Relaxed structures from a DFT study of the aqueous equilibrium [Hf(OH)2(H2O)6]²⁺ + C4H6O6 ⇌ [Hf(C4H4O6)(H2O)6]²⁺ + 2 H2O; ligand, in any protonation state: L-tartrate

They can include metastable forms and fragments. Learned potentials proposed many of the starting structures.

A dissolved species (4 C, 16 H, 1 Hf and 12 O atoms, charge +2, singlet), relaxed in B3LYP-D4 in a continuum of water:
33
pbc="F F F"
Hf -0.55 -0.795 -0.545
O -1.826 0.8 0.175
C -1.335 1.98 0.386
O -1.975 2.942 0.806
C 0.166 2.073 0.056
O 0.584 0.863 -0.498
C 0.974 2.415 1.319
O 0.771 1.438 2.337
C 2.463 2.488 0.966
O 3.251 1.653 1.629
O 2.904 3.255 0.135
H 0.305 2.906 -0.656
H 0.674 3.411 1.677
O 0.601 -0.816 -2.52
O -0.769 -2.948 -1.318
O -1.978 -0.351 -2.234
O -2.519 -1.725 0.185
O 1.451 -1.838 -0.126
O -0.324 -0.921 1.682
H 0.513 1.864 3.169
H 2.7 1.133 2.254
H 0.872 -1.627 -2.983
H 1.334 -0.183 -2.587
H -1.562 -3.21 -1.816
H -0.02 -3.427 -1.707
H -2.926 -0.264 -2.036
H -1.904 -0.846 -3.067
H -3.024 -1.158 0.792
H -2.486 -2.607 0.593
H 1.547 -2.477 0.599
H 1.959 -2.196 -0.873
H -0.004 -1.709 2.148
H 0.135 -0.124 2.058

A dissolved species (4 C, 18 H, 1 Hf and 13 O atoms, charge +2, singlet), relaxed in B3LYP-D4 in a continuum of water:
36
pbc="F F F"
Hf -0.028 -0.834 -1.505
O 0.458 -0.468 0.6
C -0.097 -0.487 1.745
O -1.097 -1.162 2.046
C 0.542 0.427 2.794
O -0.014 0.211 4.066
C 0.436 1.937 2.413
O 1.145 2.185 1.216
C -1.02 2.387 2.286
O -1.517 2.843 3.422
O -1.663 2.328 1.251
H 1.621 0.204 2.813
H 0.89 2.49 3.248
O -1.692 0.462 -0.689
O 1.453 -0.7 -3.267
O -0.043 -2.887 -2.575
O 1.849 -1.977 -0.916
O -1.386 -2.252 -0.406
O 1.019 1.132 -1.318
O -1.284 -0.385 -3.008
H -0.826 -0.314 3.944
H 1.382 3.125 1.175
H -2.46 3.076 3.311
H -1.579 1.183 -0.022
H -2.251 0.804 -1.405
H 2.355 -0.394 -3.071
H 1.15 -0.183 -4.031
H -0.895 -3.126 -2.978
H 0.615 -2.96 -3.287
H 2.357 -1.653 -0.154
H 2.472 -2.394 -1.534
H -1.169 -3.199 -0.433
H -1.445 -1.995 0.557
H 0.913 1.825 -1.989
H 0.982 1.549 -0.419
H -1.171 -0.798 -3.877

A dissolved species (4 C, 14 H, 1 Hf and 11 O atoms, charge +2, singlet), relaxed in B3LYP-D4 in a continuum of water:
30
pbc="F F F"
Hf -0.323 -0.155 0.8
O 0.893 1.53 0.295
C 1.102 1.958 -0.914
O 1.832 2.896 -1.207
C 0.374 1.134 -1.984
O -0.767 0.52 -1.364
C 1.245 -0.014 -2.536
O 2.244 0.504 -3.374
C 1.843 -0.895 -1.43
O 1.092 -1.125 -0.396
O 2.967 -1.361 -1.574
H 0.05 1.771 -2.816
H 0.553 -0.67 -3.098
O 0.937 0.306 2.54
O -1.66 -0.537 2.634
O -2.042 -1.3 -0.007
O 0.115 -2.196 1.692
O -1.673 1.607 1.083
H -1.565 1.06 -1.499
H 3.043 -0.036 -3.24
H 1.572 1.041 2.55
H 1.075 -0.251 3.323
H -1.609 0.114 3.355
H -2.605 -0.726 2.506
H -2.328 -2.123 0.427
H -2.124 -1.434 -0.968
H 0.51 -2.87 1.114
H -0.536 -2.633 2.265
H -2.608 1.502 1.326
H -1.607 2.382 0.498

A dissolved species (4 C, 16 H, 1 Hf and 12 O atoms, charge +2, singlet), relaxed in B3LYP-D4 in a continuum of water:
33
pbc="F F F"
Hf 0.058 -1.31 0.67
O -1.69 2.009 -3.186
C -1.467 1.2 -2.305
O -2.44 0.456 -1.808
C -0.051 1.007 -1.737
O 0.062 -0.073 -0.892
C 0.383 2.317 -1.039
O -0.402 2.568 0.118
C 1.854 2.201 -0.632
O 2.74 1.94 -1.415
O 2.103 2.379 0.667
H 0.597 0.889 -2.624
H 0.306 3.151 -1.752
O -0.15 -2.411 2.269
O -0.753 0.469 1.789
O 1.895 -2.387 -0.069
O -2.237 -1.216 0.452
O 1.905 -0.384 1.591
O -0.563 -2.99 -0.715
H -0.374 -2.83 3.105
H -0.38 0.653 2.666
H -1.045 -3.749 -0.343
H -0.975 3.341 -0.006
H 1.996 -0.502 2.552
H -2.686 -0.71 1.151
H 1.824 -3.293 -0.415
H -2.748 -2.032 0.317
H 1.27 2.65 1.112
H -1.012 -2.752 -1.544
H 2.093 0.558 1.407
H 2.725 -2.32 0.431
H -0.691 1.305 1.259
H -2.148 -0.135 -1.075

A dissolved species with 12 outer waters (4 C, 40 H, 1 Hf and 24 O atoms, charge +2, singlet), relaxed in B3LYP-D4 in a continuum of water:
69
pbc="F F F"
Hf 0.035 -0.356 -1.088
O -1.234 1.154 -0.089
C -0.899 2.391 -0.124
O -1.516 3.308 0.441
C 0.37 2.661 -0.944
O 0.779 1.473 -1.538
C 1.483 3.238 -0.049
O 1.777 2.387 1.046
C 2.75 3.418 -0.891
O 3.818 2.781 -0.432
O 2.79 4.084 -1.908
H 0.126 3.427 -1.702
H 1.181 4.236 0.307
O 0.574 -0.387 -3.367
O 0.131 -2.556 -1.752
O -1.856 -0.49 -2.22
O -1.287 -1.503 0.312
O 2.224 -0.938 -1.266
O 0.955 -0.158 0.982
H 1.567 2.852 1.912
H 3.549 2.321 0.396
H 0.595 -1.291 -3.722
H 1.469 -0.001 -3.541
H -0.702 -3.069 -1.641
H 0.824 -3.101 -1.289
H -2.704 -0.387 -1.696
H -1.933 0.073 -3.037
H -1.95 -1.031 0.866
H -1.705 -2.348 0
H 2.752 -1.255 -0.499
H 2.788 -0.414 -1.878
H 0.334 -0.235 1.758
H 1.349 0.755 1.054
O -0.955 2.222 4.26
H -0.78 1.286 3.996
H -1.076 2.21 5.222
O 1.165 3.625 3.27
H 1.883 3.606 3.92
H 0.412 3.14 3.694
O -3.151 -0.257 1.884
H -3.818 -0.706 2.425
H -3.208 0.721 2.105
O -0.376 -5.533 0.576
H 0.457 -5.051 0.361
H -0.442 -5.509 1.543
O -1.677 1.042 -4.407
H -2.096 0.718 -5.22
H -0.759 0.711 -4.443
O 3 -2.027 1.094
H 2.332 -1.381 1.407
H 3.772 -1.94 1.672
O 1.822 -4.087 -0.301
H 2.311 -3.452 0.274
H 2.501 -4.597 -0.769
O 3.146 0.553 -3.346
H 3.833 0.298 -3.982
H 3.254 1.509 -3.209
O -0.629 -0.269 3.167
H -0.44 -1.033 3.734
H -1.547 -0.399 2.84
O -2.032 -3.842 -0.714
H -2.9 -4.19 -0.964
H -1.551 -4.554 -0.213
O -3.118 2.346 2.457
H -2.621 2.721 1.689
H -2.464 2.381 3.189
O -4.093 -0.183 -0.812
H -3.855 -0.222 0.141
H -4.737 -0.896 -0.942

A dissolved species with 12 outer waters (4 C, 40 H, 1 Hf and 24 O atoms, charge +2, singlet), relaxed in B3LYP-D4 in a continuum of water:
69
pbc="F F F"
Hf 0.118 -0.25 -0.775
O -1.142 1.355 0.006
C -0.688 2.538 0.167
O -1.364 3.488 0.603
C 0.785 2.694 -0.226
O 1.23 1.492 -0.783
C 1.637 3.096 0.994
O 1.634 2.096 1.994
C 3.08 3.352 0.546
O 3.993 2.622 1.172
O 3.381 4.158 -0.312
H 0.848 3.521 -0.956
H 1.253 4.05 1.391
O 1.21 -0.392 -2.762
O -0.152 -2.407 -1.534
O -1.386 0.184 -2.325
O -1.726 -1.213 0.181
O 2.1 -1.31 -0.431
O 0.505 -0.253 1.451
H 1.225 2.436 2.848
H 3.517 2.056 1.823
H 0.696 -0.637 -3.564
H 1.85 0.33 -2.996
H -1.027 -2.631 -1.945
H 0.585 -2.816 -2.043
H -2.352 0.352 -2.097
H -1.335 -0.27 -3.198
H -2.244 -0.664 0.833
H -1.517 -2.065 0.63
H 2.149 -1.837 0.409
H 2.36 -1.928 -1.152
H 0.976 -1.041 1.827
H 0.997 0.565 1.726
O 1.737 -2.562 1.914
H 2.286 -2.931 2.648
H 0.969 -3.156 1.769
O 3.26 -3.576 3.945
H 3.33 -2.975 4.704
H 4.18 -3.746 3.685
O -3.911 0.653 -1.781
H -4.331 -0.154 -1.447
H -3.971 1.3 -1.036
O 2.873 1.705 -2.881
H 3.789 1.465 -2.673
H 2.413 1.772 -2.005
O 0.452 2.89 4.189
H -0.493 2.703 3.948
H 0.656 2.296 4.928
O -0.674 -1.047 -4.638
H -0.871 -1.984 -4.797
H -0.765 -0.609 -5.499
O -0.636 -3.625 0.986
H -0.37 -3.593 0.046
H -1.102 -4.467 1.104
O -2.755 -2.743 -2.092
H -3.095 -2.275 -2.87
H -2.83 -2.1 -1.361
O -3.96 2.387 0.349
H -3.125 2.902 0.439
H -4.685 3.008 0.515
O -2.068 2.558 3.261
H -1.918 3.004 2.404
H -2.381 1.668 2.999
O -3.185 0.248 1.93
H -3.911 -0.239 2.35
H -3.614 0.956 1.393
O 2.282 -3.239 -2.415
H 2.622 -3.036 -3.301
H 2.607 -4.13 -2.21

A dissolved species with 12 outer waters (4 C, 38 H, 1 Hf and 23 O atoms, charge +2, singlet), relaxed in B3LYP-D4 in a continuum of water:
66
pbc="F F F"
Hf 0.392 0.56 0.347
O 1.809 2.13 -0.266
C 1.946 2.534 -1.487
O 2.752 3.384 -1.859
C 1.026 1.812 -2.468
O -0.081 1.345 -1.709
C 1.711 0.597 -3.127
O 2.679 1.021 -4.053
C 2.296 -0.388 -2.107
O 1.697 -0.533 -0.984
O 3.299 -1.037 -2.44
H 0.688 2.503 -3.252
H 0.902 0.035 -3.634
O 2.085 0.454 1.742
O -0.482 0.382 2.459
O -1.731 0.035 -0.153
O 0.291 -1.647 0.809
O -0.584 2.457 0.867
H -0.835 1.044 -2.334
H 3.369 0.334 -4.081
H 2.728 1.215 1.84
H 1.99 0.002 2.62
H 0.027 -0.161 3.109
H -1.427 0.147 2.558
H -2.309 -0.242 0.611
H -1.81 -0.689 -0.842
H 0.31 -2.271 0.025
H -0.414 -2 1.409
H -1.421 2.436 1.413
H -0.771 3.106 0.128
O 3.684 2.563 1.691
H 3.135 2.773 0.906
H 3.477 3.254 2.341
O -1.558 -2.85 2.421
H -1.814 -3.724 2.084
H -1.222 -3.009 3.318
O 1.358 -0.933 3.922
H 1.679 -0.797 4.825
H 1.684 -1.815 3.614
O 0.294 -3.367 -1.215
H -0.044 -4.234 -0.942
H 1.254 -3.512 -1.44
O -2.881 2.475 2.23
H -3.541 2.956 1.706
H -3.209 1.56 2.261
O -3.05 -0.631 2.058
H -4.012 -0.651 2.171
H -2.713 -1.537 2.261
O 2.933 -3.669 -1.703
H 3.369 -3.889 -0.865
H 3.2 -2.739 -1.893
O -1.405 4.063 -1.088
H -2.186 3.486 -1.262
H -1.77 4.898 -0.757
O 2.204 -3.038 2.449
H 1.822 -3.92 2.578
H 1.65 -2.624 1.756
O -1.839 -1.833 -2.05
H -2.602 -2.431 -2.027
H -1.048 -2.401 -1.893
O -3.306 2.072 -1.396
H -2.854 1.413 -0.828
H -4.215 2.13 -1.065
O -1.926 0.63 -3.336
H -2.001 -0.313 -3.073
H -2.677 1.081 -2.898

A dissolved species with 12 outer waters (4 C, 38 H, 1 Hf and 23 O atoms, charge +2, singlet), relaxed in B3LYP-D4 in a continuum of water:
66
pbc="F F F"
Hf 0.636 -0.787 0.459
O 2.475 0.359 0.08
C 2.781 0.819 -1.08
O 3.771 1.52 -1.322
C 1.821 0.378 -2.188
O 0.558 0.13 -1.589
C 2.282 -0.945 -2.837
O 3.411 -0.728 -3.646
C 2.544 -2.056 -1.806
O 1.75 -2.129 -0.791
O 3.473 -2.838 -2.01
H 1.733 1.148 -2.964
H 1.424 -1.294 -3.442
O 1.891 -0.927 2.254
O -0.888 -0.779 2.091
O -1.237 -1.403 -0.547
O 0.401 -2.954 1.233
O 0.132 1.331 0.895
H -0.133 0.848 -1.806
H 3.99 -1.505 -3.537
H 2.123 -0.043 2.635
H 1.584 -1.485 3.03
H -0.696 -0.351 2.967
H -1.871 -0.845 1.998
H -1.723 -2.156 -0.113
H -1.213 -1.602 -1.544
H 0.841 -3.571 0.626
H -0.536 -3.251 1.302
H -0.778 1.575 1.243
H 0.396 2.071 0.284
O -1.178 1.941 -2.132
H -1.946 1.669 -1.58
H -0.721 2.674 -1.655
O 1.811 1.606 3.196
H 1.32 1.832 2.38
H 2.457 2.314 3.339
O -1.062 0.41 -4.469
H -1.78 0.595 -5.094
H -1.147 1.09 -3.767
O 1.09 -2.143 4.467
H 0.511 -1.386 4.704
H 0.486 -2.888 4.322
O -1.258 -1.937 -3.087
H -2.092 -2.366 -3.332
H -1.222 -1.103 -3.624
O -0.236 0.293 4.471
H -0.87 0.795 5.005
H 0.482 0.919 4.222
O -2.276 2.127 1.611
H -2.6 1.741 2.439
H -2.771 1.661 0.9
O -3.569 -1.063 1.891
H -3.839 -0.439 1.192
H -4.095 -0.831 2.672
O 0.532 3.476 -0.683
H 0.326 4.296 -0.211
H 1.322 3.676 -1.252
O -3.125 0.684 -0.573
H -2.537 -0.104 -0.599
H -3.918 0.45 -1.079
O -2.329 -3.338 0.945
H -2.822 -4.09 0.584
H -2.98 -2.752 1.387
O 2.67 3.892 -2.312
H 3.216 3.111 -2.076
H 3.213 4.661 -2.078

A dissolved species with 12 outer waters (4 C, 42 H, 1 Hf and 25 O atoms, charge +2, singlet), relaxed in B3LYP-D4 in a continuum of water:
72
pbc="F F F"
Hf -0.14 -0.502 -0.259
O 0.421 -0.041 1.829
C 0.17 -0.424 3.012
O -0.674 -1.279 3.343
C 1.016 0.241 4.102
O 0.436 0.072 5.374
C 1.291 1.74 3.828
O 2.445 1.883 3.024
C 0.115 2.467 3.181
O -1.012 2.326 3.818
O 0.264 3.125 2.153
H 2.006 -0.252 4.06
H 1.454 2.212 4.813
O -1.882 0.672 0.698
O 1.241 -0.079 -2.072
O -0.069 -2.487 -1.452
O 1.722 -1.578 0.272
O -1.3 -1.958 0.855
O 0.639 1.581 -0.146
O -1.507 -0.157 -1.784
H -0.22 -0.644 5.291
H 2.271 2.594 2.38
H -1.802 2.787 3.341
H -1.899 1.647 0.521
H -2.752 0.336 0.391
H 2.201 0.025 -1.812
H 1.007 0.783 -2.492
H -0.58 -2.556 -2.271
H 0.805 -2.922 -1.623
H 2.424 -1.071 0.766
H 2.16 -2.237 -0.327
H -1.65 -2.862 0.579
H -1.252 -1.87 1.845
H 0.63 2.139 -0.965
H 0.493 2.147 0.641
H -1.294 -0.49 -2.668
O 3.593 -0.054 1.392
H 3.17 0.598 2.001
H 4.312 -0.463 1.896
O -2.103 3.329 0.097
H -1.227 3.737 0.175
H -2.228 3.135 -0.865
O -3.959 -0.514 -0.766
H -4.604 0.093 -1.159
H -3.139 -0.434 -1.323
O 0.519 2.519 -2.637
H 0.972 3.262 -3.062
H -0.451 2.65 -2.764
O -3.028 3.437 2.679
H -3.827 2.908 2.827
H -2.866 3.407 1.707
O -2.178 2.377 -2.434
H -2.034 1.419 -2.205
H -2.887 2.404 -3.094
O 1.652 -1.553 -4.441
H 1.58 -0.915 -5.166
H 1.377 -1.057 -3.64
O -2.367 -4.235 0.177
H -3.226 -3.919 -0.21
H -1.894 -4.66 -0.555
O 3.817 0.232 -1.374
H 4.188 1.088 -1.639
H 3.848 0.218 -0.39
O 4.083 -1.986 -3.134
H 4.123 -1.203 -2.546
H 3.343 -1.788 -3.752
O 2.467 -3.383 -1.52
H 2.782 -4.267 -1.279
H 3.139 -2.98 -2.138
O -4.689 -3.158 -0.716
H -4.471 -2.195 -0.778
H -4.963 -3.415 -1.61

A dissolved species with 12 outer waters (4 C, 42 H, 1 Hf and 25 O atoms, charge +2, singlet), relaxed in B3LYP-D4 in a continuum of water:
72
pbc="F F F"
Hf -0.786 -0.955 -0.707
O -0.172 -0.618 1.369
C -0.582 -0.687 2.568
O -1.496 -1.422 2.983
C 0.146 0.238 3.547
O -0.339 0.064 4.858
C 0.045 1.736 3.147
O 0.673 1.965 1.904
C -1.418 2.198 3.117
O -1.784 2.835 4.201
O -2.169 1.981 2.171
H 1.219 -0.016 3.498
H 0.559 2.301 3.939
O -2.596 -0.057 0.415
O 0.286 -0.305 -2.575
O -0.476 -2.891 -1.843
O 1.357 -1.669 -0.351
O -1.718 -2.668 0.47
O -0.278 1.184 -0.505
O -2.363 -0.777 -1.996
H -1.074 -0.576 4.801
H 0.968 2.924 1.861
H -2.768 3.092 4.18
H -2.412 0.704 1.019
H -3.236 0.253 -0.244
H 1.232 -0.034 -2.504
H 0.136 -0.803 -3.425
H -1.14 -3.135 -2.543
H 0.412 -3.019 -2.248
H 1.914 -0.972 0.105
H 1.858 -1.999 -1.131
H -1.019 -3.363 0.605
H -1.909 -2.352 1.385
H 0.141 1.779 -1.18
H -0.01 1.496 0.398
H -2.172 -0.888 -2.938
O 0.532 -4.075 0.997
H 0.773 -4.845 0.459
H 1.016 -3.324 0.595
O -4.279 -2.678 -2.23
H -3.681 -1.914 -2.019
H -5.066 -2.283 -2.634
O 4.738 -0.134 2.45
H 4.779 -1.067 2.716
H 5.628 0.063 2.117
O 2.157 -2.947 -2.613
H 2.424 -2.496 -3.429
H 2.698 -3.751 -2.567
O -2.207 -3.464 -3.814
H -2.243 -4.387 -4.107
H -3.072 -3.278 -3.366
O 2.759 0.762 -2.055
H 2.888 0.651 -1.082
H 3.619 0.601 -2.47
O 1.419 4.485 1.82
H 2.292 4.613 2.222
H 1.524 4.754 0.87
O 1.03 2.839 -2.167
H 0.656 2.955 -3.054
H 1.783 2.206 -2.273
O -0.392 -1.557 -4.844
H -1.043 -2.248 -4.591
H 0.306 -2.03 -5.323
O 2.714 0.364 0.678
H 2.057 0.894 1.178
H 3.46 0.186 1.3
O -4.288 3.566 4.3
H -4.531 4.157 3.568
H -4.911 2.824 4.236
O 1.57 5.163 -0.802
H 1.428 4.344 -1.336
H 2.434 5.502 -1.08
